Relaxed structures: HfNb3O6

In HfNb3O6, one O atom in 24 (3-fold site) was replaced by As, Se or Br. All runs used one cell of 40 atoms, in which the atoms and the lattice relaxed.

HfNb3O6 (R-3), relaxed in r2SCAN+D3(BJ):
{"group": "R-3", "cell": {"a": 8.128, "c": 14.502}, "sites": [["Hf", "6c", 0, 0, 0.2242], ["Nb", "18f", 0.0219, 0.2106, 0.4225], ["O", "18f", 0.0232, 0.2052, 0.6728], ["O", "18f", 0.0821, 0.5034, 0.8301]]}

As substituting for O (3-fold site) in HfNb3O6 (R-3), 1 in 24, spin-polarized, relaxed in HSE06:
40
Lattice="-8.1928 0.0006 -0.0924 4.0971 -7.1174 -0.0464 -3.986 -2.2446 9.6467" pbc="T T T"
O -0.884 -6.001 0.042
O 1.593 -4.824 0.046
O -0.644 -3.318 0.027
O -3.125 -0.994 -0.042
Nb -5.004 -3.692 1.226
Nb -2.439 -2.494 1.293
Nb -4.768 -0.87 1.278
Hf 0.009 -4.722 1.538
O -4.335 -5.287 2.259
O -6.495 -0.687 2.326
O 0.26 -6.545 2.398
O -1.667 -4.048 2.429
O -6.753 -3.621 2.355
O -1.432 -1.111 2.376
Hf -4.103 -7.109 3.122
Nb -3.402 -3.859 3.483
Nb -5.72 -2.268 3.467
Nb -3.163 -1.024 3.517
O -3.251 -5.858 4.551
O -7.58 -1.456 4.649
O -5.666 -6.941 4.663
O -0.688 -8.122 4.804
O -4.972 -3.67 4.861
O -2.518 -2.468 4.903
Nb -2.412 -7.373 5.938
Nb -4.703 -5.603 6.032
Nb -5.005 -8.383 6.066
As -1.184 -5.349 6.352
Hf -4.001 -2.312 6.405
O -1.624 -8.802 7.184
O -6.719 -8.256 7.221
O -6.337 -5.297 7.163
O -3.861 -4.094 7.272
O -8.34 -2.714 7.282
Hf -7.924 -4.497 8.112
Nb -3.276 -8.399 8.299
Nb -5.612 -6.851 8.296
Nb -2.934 -5.595 8.292
O -7.36 -6.01 9.539
O -9.61 -4.461 9.488

As substituting for O (3-fold site) in HfNb3O6 (R-3), 1 in 24, spin-polarized, relaxed in PBEsol:
40
Lattice="-8.1641 -0.004 -0.091 4.0789 -7.0981 -0.05 -3.9744 -2.237 9.6043" pbc="T T T"
O -0.911 -5.991 0.043
O 1.599 -4.84 0.047
O -0.628 -3.295 0.03
O -3.09 -0.983 -0.039
Nb -5.012 -3.688 1.206
Nb -2.42 -2.505 1.274
Nb -4.748 -0.854 1.256
Hf 0.008 -4.709 1.527
O -4.357 -5.28 2.246
O -6.758 -3.59 2.35
O -6.465 -0.651 2.314
O 0.286 -6.523 2.389
O -1.673 -4.071 2.424
O -1.401 -1.137 2.354
Hf -4.099 -7.091 3.107
Nb -3.401 -3.865 3.477
Nb -5.716 -2.248 3.459
Nb -3.13 -1.02 3.508
O -3.217 -5.845 4.532
O -5.666 -6.906 4.629
O -7.577 -1.475 4.621
O -0.678 -8.084 4.774
O -4.978 -3.655 4.841
O -2.496 -2.485 4.882
Nb -2.414 -7.369 5.904
Nb -5.026 -8.362 6.027
Nb -4.672 -5.569 6.006
As -1.111 -5.394 6.329
Hf -3.989 -2.291 6.382
O -6.285 -5.23 7.145
O -6.736 -8.196 7.197
O -3.787 -4.073 7.225
O -8.377 -2.717 7.249
O -5.732 -1.739 7.2
Hf -7.909 -4.482 8.076
Nb -2.887 -5.585 8.246
Nb -3.287 -8.4 8.264
Nb -5.606 -6.812 8.27
O -9.601 -4.418 9.447
O -7.349 -6.016 9.494

As substituting for O (3-fold site) in HfNb3O6 (R-3), 1 in 24, spin-polarized, relaxed in r2SCAN:
40
Lattice="-8.2199 0 -0.096 4.1102 -7.1293 -0.053 -3.9953 -2.2375 9.6602" pbc="T T T"
O -3.127 -0.986 -0.05
O -0.899 -6.005 0.038
O 1.598 -4.839 0.039
O -0.642 -3.316 0.031
Nb -5.027 -3.702 1.217
Nb -2.439 -2.497 1.285
Nb -4.785 -0.861 1.27
Hf 0.007 -4.72 1.537
O -4.359 -5.303 2.253
O -6.519 -0.669 2.323
O 0.269 -6.543 2.394
O -1.671 -4.065 2.433
O -6.789 -3.621 2.352
O -1.422 -1.115 2.375
Hf -4.116 -7.121 3.115
Nb -3.413 -3.868 3.489
Nb -5.745 -2.269 3.471
Nb -3.167 -1.017 3.522
O -3.251 -5.87 4.55
O -7.619 -1.466 4.647
O -5.69 -6.937 4.654
O -0.687 -8.131 4.801
O -4.993 -3.675 4.868
O -2.524 -2.475 4.915
Nb -2.423 -7.385 5.932
Nb -4.71 -5.608 6.039
Nb -5.038 -8.392 6.063
As -1.126 -5.401 6.374
Hf -4.017 -2.303 6.417
O -6.766 -8.249 7.227
O -6.33 -5.26 7.189
O -5.753 -1.718 7.236
O -3.837 -4.087 7.27
O -8.395 -2.715 7.294
Hf -7.946 -4.49 8.113
Nb -3.292 -8.408 8.299
Nb -5.641 -6.845 8.312
Nb -2.902 -5.58 8.291
O -7.386 -6.014 9.542
O -9.642 -4.443 9.489

As substituting for O (3-fold site) in HfNb3O6 (R-3), 1 in 24, spin-polarized, relaxed in r2SCAN+D3(BJ):
40
Lattice="-8.193 0.0045 -0.0971 4.1006 -7.1107 -0.0537 -3.9792 -2.2265 9.6212" pbc="T T T"
O -0.902 -5.99 0.042
O 1.601 -4.83 0.043
O -0.634 -3.299 0.033
Nb -5.015 -3.689 1.209
Nb -2.427 -2.494 1.275
Nb -4.764 -0.853 1.261
Hf 0.01 -4.706 1.537
O -4.351 -5.288 2.236
O -6.493 -0.655 2.307
O 0.283 -6.522 2.389
O -1.666 -4.061 2.429
O -6.772 -3.601 2.351
O -1.408 -1.119 2.355
Hf -4.097 -7.098 3.093
Nb -3.402 -3.857 3.477
Nb -5.726 -2.255 3.46
Nb -3.148 -1.013 3.509
O -3.229 -5.85 4.524
O -5.673 -6.909 4.627
O -7.594 -1.463 4.624
O -0.672 -8.099 4.784
O -4.983 -3.66 4.854
O -2.506 -2.473 4.9
Nb -2.407 -7.36 5.906
Nb -5.02 -8.364 6.034
Nb -4.687 -5.586 6.011
As -1.114 -5.372 6.326
Hf -4.001 -2.292 6.398
O -6.744 -8.214 7.205
O -6.304 -5.235 7.151
O -5.734 -1.713 7.213
O -3.82 -4.07 7.251
O -8.374 -2.701 7.263
Hf -7.917 -4.473 8.072
Nb -3.277 -8.381 8.268
Nb -5.62 -6.818 8.28
Nb -2.881 -5.558 8.256
O -9.612 -4.416 9.445
O -7.363 -6 9.496
O -7.086 -3.207 9.565

Se substituting for O (3-fold site) in HfNb3O6 (R-3), 1 in 24, relaxed in HSE06:
40
Lattice="-8.2157 -0.0254 -0.1008 4.0858 -7.0903 -0.0178 -3.9947 -2.2864 9.665" pbc="T T T"
O 1.585 -4.818 0.035
O -0.655 -3.308 0.023
O -3.122 -1.01 -0.031
O -0.904 -6.004 0.067
Nb -5.027 -3.701 1.233
Nb -2.452 -2.508 1.309
Nb -4.783 -0.885 1.291
Hf 0.016 -4.716 1.546
O -4.362 -5.304 2.28
O -6.513 -0.703 2.339
O 0.254 -6.527 2.425
O -1.674 -4.062 2.435
O -6.778 -3.633 2.359
O -1.43 -1.13 2.387
Hf -4.146 -7.114 3.153
Nb -3.418 -3.87 3.493
Nb -5.73 -2.281 3.476
Nb -3.172 -1.037 3.525
O -3.274 -5.865 4.594
O -5.7 -6.973 4.683
O -7.594 -1.495 4.675
O -0.711 -8.095 4.831
O -4.991 -3.673 4.865
O -2.531 -2.49 4.905
Nb -2.499 -7.362 5.968
Nb -5.048 -8.415 6.098
Nb -4.748 -5.616 6.052
Se -1.127 -5.399 6.426
Hf -4.023 -2.325 6.398
O -1.654 -8.772 7.216
O -6.764 -8.29 7.246
O -6.344 -5.313 7.235
O -3.86 -4.126 7.235
O -8.359 -2.792 7.275
Hf -7.942 -4.539 8.174
Nb -3.315 -8.446 8.34
Nb -5.639 -6.902 8.332
Nb -3.063 -5.671 8.279
O -9.614 -4.519 9.516
O -7.387 -6.069 9.575

Se substituting for O (3-fold site) in HfNb3O6 (R-3), 1 in 24, relaxed in PBEsol:
40
Lattice="-8.1755 -0.021 -0.097 4.0696 -7.0725 -0.022 -3.9782 -2.2744 9.6475" pbc="T T T"
O 1.595 -4.828 0.035
O -0.635 -3.281 0.02
O -3.085 -0.994 -0.025
O -0.923 -5.988 0.064
Nb -5.018 -3.69 1.225
Nb -2.429 -2.511 1.299
Nb -4.758 -0.867 1.282
Hf 0.017 -4.702 1.531
O -4.368 -5.291 2.277
O -6.476 -0.667 2.336
O 0.282 -6.501 2.419
O -1.673 -4.077 2.433
O -6.769 -3.598 2.361
O -1.4 -1.148 2.377
Hf -4.125 -7.087 3.153
Nb -3.405 -3.867 3.494
Nb -5.716 -2.258 3.477
Nb -3.14 -1.027 3.524
O -3.228 -5.843 4.587
O -5.686 -6.923 4.67
O -7.579 -1.504 4.663
O -0.692 -8.055 4.819
O -4.985 -3.655 4.86
O -2.502 -2.496 4.896
Nb -2.478 -7.358 5.95
Nb -4.713 -5.58 6.032
Nb -5.047 -8.385 6.077
Se -1.075 -5.437 6.424
Hf -4.002 -2.31 6.385
O -6.761 -8.224 7.239
O -6.296 -5.243 7.221
O -3.786 -4.104 7.216
O -5.736 -1.729 7.219
O -8.381 -2.786 7.261
Hf -7.906 -4.508 8.171
Nb -3.311 -8.436 8.329
Nb -5.62 -6.854 8.32
Nb -3.009 -5.655 8.265
O -9.594 -4.482 9.5
O -7.363 -6.063 9.554

Se substituting for O (3-fold site) in HfNb3O6 (R-3), 1 in 24, relaxed in r2SCAN:
40
Lattice="-8.2276 -0.0245 -0.1 4.0925 -7.1093 -0.0206 -4.0015 -2.2889 9.6918" pbc="T T T"
O 1.594 -4.841 0.041
O -0.646 -3.31 0.027
O -3.119 -1.011 -0.035
O -0.915 -6.017 0.07
Nb -5.041 -3.714 1.232
Nb -2.449 -2.516 1.309
Nb -4.794 -0.881 1.292
Hf 0.016 -4.729 1.551
O -4.381 -5.326 2.282
O -6.528 -0.688 2.343
O 0.264 -6.535 2.431
O -1.675 -4.087 2.442
O -6.805 -3.637 2.368
O -1.418 -1.139 2.391
Hf -4.153 -7.129 3.158
Nb -3.422 -3.884 3.506
Nb -5.747 -2.284 3.489
Nb -3.172 -1.035 3.538
O -3.271 -5.881 4.601
O -5.716 -6.977 4.689
O -7.615 -1.502 4.683
O -0.707 -8.114 4.844
O -5.007 -3.68 4.882
O -2.531 -2.502 4.924
Nb -2.499 -7.382 5.98
Nb -5.065 -8.436 6.11
Nb -4.754 -5.621 6.063
Se -1.093 -5.437 6.439
Hf -4.029 -2.328 6.42
O -1.66 -8.818 7.232
O -6.793 -8.297 7.266
O -6.344 -5.293 7.262
O -3.84 -4.125 7.253
O -8.393 -2.8 7.3
Hf -7.955 -4.541 8.195
Nb -3.051 -5.681 8.303
Nb -3.32 -8.47 8.365
Nb -5.652 -6.908 8.358
O -9.638 -4.521 9.534
O -7.406 -6.085 9.595

Se substituting for O (3-fold site) in HfNb3O6 (R-3), 1 in 24, relaxed in r2SCAN+D3(BJ):
40
Lattice="-8.1982 -0.0198 -0.0998 4.0819 -7.0908 -0.0213 -3.9857 -2.2787 9.6527" pbc="T T T"
O 1.599 -4.833 0.047
O -0.637 -3.294 0.031
O -3.1 -1.006 -0.04
O -0.917 -6.001 0.074
Nb -5.029 -3.702 1.225
Nb -2.437 -2.513 1.299
Nb -4.774 -0.873 1.283
Hf 0.017 -4.716 1.551
O -4.372 -5.31 2.266
O -6.502 -0.676 2.327
O 0.275 -6.516 2.426
O -1.67 -4.083 2.439
O -6.787 -3.618 2.368
O -1.405 -1.142 2.372
Hf -4.134 -7.107 3.137
Nb -3.411 -3.874 3.494
Nb -5.728 -2.27 3.478
Nb -3.153 -1.03 3.525
O -3.25 -5.861 4.575
O -5.698 -6.947 4.664
O -7.589 -1.499 4.662
O -0.694 -8.084 4.828
O -4.995 -3.666 4.869
O -2.513 -2.498 4.909
Nb -2.481 -7.36 5.955
Nb -4.73 -5.598 6.036
Nb -5.047 -8.407 6.083
Se -1.078 -5.411 6.386
Hf -4.012 -2.318 6.401
O -1.65 -8.796 7.209
O -6.77 -8.261 7.246
O -6.314 -5.265 7.228
O -3.816 -4.107 7.234
O -8.372 -2.786 7.268
Hf -7.928 -4.525 8.154
Nb -3.305 -8.445 8.335
Nb -5.629 -6.88 8.326
Nb -3.026 -5.659 8.271
O -7.383 -6.071 9.549
O -9.611 -4.498 9.489

Br substituting for O (3-fold site) in HfNb3O6 (R-3), 1 in 24, spin-polarized, relaxed in HSE06:
40
Lattice="-8.1905 -0.0108 -0.0742 4.0859 -7.109 -0.003 -4.0098 -2.3215 9.6687" pbc="T T T"
O -3.116 -1.044 -0.032
O -0.897 -6.034 0.091
O 1.582 -4.88 0.134
O -0.65 -3.348 0.089
Nb -5.039 -3.723 1.26
Nb -2.452 -2.543 1.332
Nb -4.782 -0.897 1.305
Hf 0.014 -4.755 1.583
O -4.374 -5.321 2.316
O -6.776 -3.63 2.416
O -1.427 -1.156 2.393
O -6.507 -0.703 2.354
O 0.251 -6.571 2.457
O -1.692 -4.091 2.467
Hf -4.13 -7.124 3.193
Nb -3.427 -3.88 3.519
Nb -5.724 -2.275 3.507
Nb -3.167 -1.055 3.538
O -3.261 -5.872 4.636
O -5.681 -6.994 4.716
O -7.554 -1.481 4.73
O -0.695 -8.096 4.87
O -5.001 -3.679 4.89
O -2.527 -2.503 4.908
Nb -2.486 -7.346 6.027
Nb -5.024 -8.432 6.14
Nb -4.747 -5.648 6.089
Br -1.022 -5.242 6.134
Hf -4.033 -2.36 6.408
O -3.793 -4.147 7.226
O -1.633 -8.789 7.255
O -6.754 -8.32 7.277
O -6.359 -5.341 7.269
O -8.344 -2.816 7.299
Hf -7.944 -4.569 8.204
Nb -3.111 -5.71 8.336
Nb -3.305 -8.476 8.377
Nb -5.642 -6.948 8.361
O -9.629 -4.578 9.496
O -7.419 -6.125 9.59

Br substituting for O (3-fold site) in HfNb3O6 (R-3), 1 in 24, spin-polarized, relaxed in PBEsol:
40
Lattice="-8.1564 -0.0051 -0.0786 4.0739 -7.0893 -0.0087 -3.986 -2.3005 9.6455" pbc="T T T"
O -3.07 -1.013 -0.031
O -0.909 -6.012 0.085
O 1.594 -4.862 0.105
O -0.627 -3.311 0.059
Nb -5.024 -3.703 1.248
Nb -2.428 -2.537 1.314
Nb -4.753 -0.877 1.29
Hf 0.02 -4.737 1.566
O -4.376 -5.304 2.303
O -6.464 -0.661 2.347
O 0.29 -6.534 2.445
O -6.765 -3.591 2.405
O -1.393 -1.17 2.38
O -1.681 -4.099 2.453
Hf -4.103 -7.094 3.179
Nb -3.408 -3.874 3.513
Nb -5.706 -2.248 3.501
Nb -3.132 -1.042 3.533
O -3.212 -5.846 4.615
O -5.661 -6.946 4.689
O -7.535 -1.49 4.703
O -0.671 -8.048 4.855
O -4.99 -3.661 4.879
O -2.495 -2.504 4.895
Nb -2.465 -7.336 5.994
Nb -5.015 -8.402 6.109
Nb -4.714 -5.612 6.059
Br -1.04 -5.244 6.19
Hf -4.01 -2.345 6.389
O -1.633 -8.801 7.228
O -6.319 -5.28 7.236
O -3.744 -4.128 7.215
O -6.746 -8.26 7.257
O -8.35 -2.808 7.273
Hf -7.891 -4.53 8.202
Nb -5.618 -6.901 8.335
Nb -3.065 -5.687 8.308
Nb -3.292 -8.456 8.351
O -9.6 -4.53 9.479
O -7.382 -6.113 9.56

Br substituting for O (3-fold site) in HfNb3O6 (R-3), 1 in 24, spin-polarized, relaxed in r2SCAN:
40
Lattice="-8.2053 -0.009 -0.0733 4.0949 -7.128 -0.006 -4.0177 -2.3232 9.6872" pbc="T T T"
O -0.908 -6.045 0.096
O 1.586 -4.896 0.135
O -0.64 -3.347 0.087
Nb -5.054 -3.735 1.259
Nb -2.452 -2.549 1.329
Nb -4.795 -0.893 1.303
Hf 0.012 -4.771 1.593
O -4.393 -5.343 2.315
O -6.804 -3.635 2.425
O -1.417 -1.164 2.395
O -6.523 -0.69 2.356
O 0.261 -6.579 2.463
O -1.692 -4.114 2.47
Hf -4.137 -7.139 3.194
Nb -3.432 -3.894 3.53
Nb -5.743 -2.277 3.518
Nb -3.168 -1.054 3.549
O -3.259 -5.887 4.635
O -5.695 -6.998 4.716
O -7.574 -1.487 4.735
O -0.692 -8.116 4.882
O -5.016 -3.687 4.908
O -2.528 -2.513 4.924
Nb -2.486 -7.36 6.035
Nb -5.041 -8.45 6.147
Nb -4.752 -5.652 6.098
Br -0.977 -5.271 6.122
Hf -4.042 -2.364 6.427
O -3.771 -4.149 7.245
O -1.638 -8.836 7.269
O -6.786 -8.326 7.291
O -6.359 -5.32 7.291
O -8.382 -2.823 7.318
Hf -7.957 -4.569 8.216
Nb -3.312 -8.5 8.395
Nb -5.658 -6.956 8.379
Nb -3.111 -5.721 8.358
O -9.655 -4.584 9.502
O -7.44 -6.141 9.6
O -7.133 -3.366 9.649
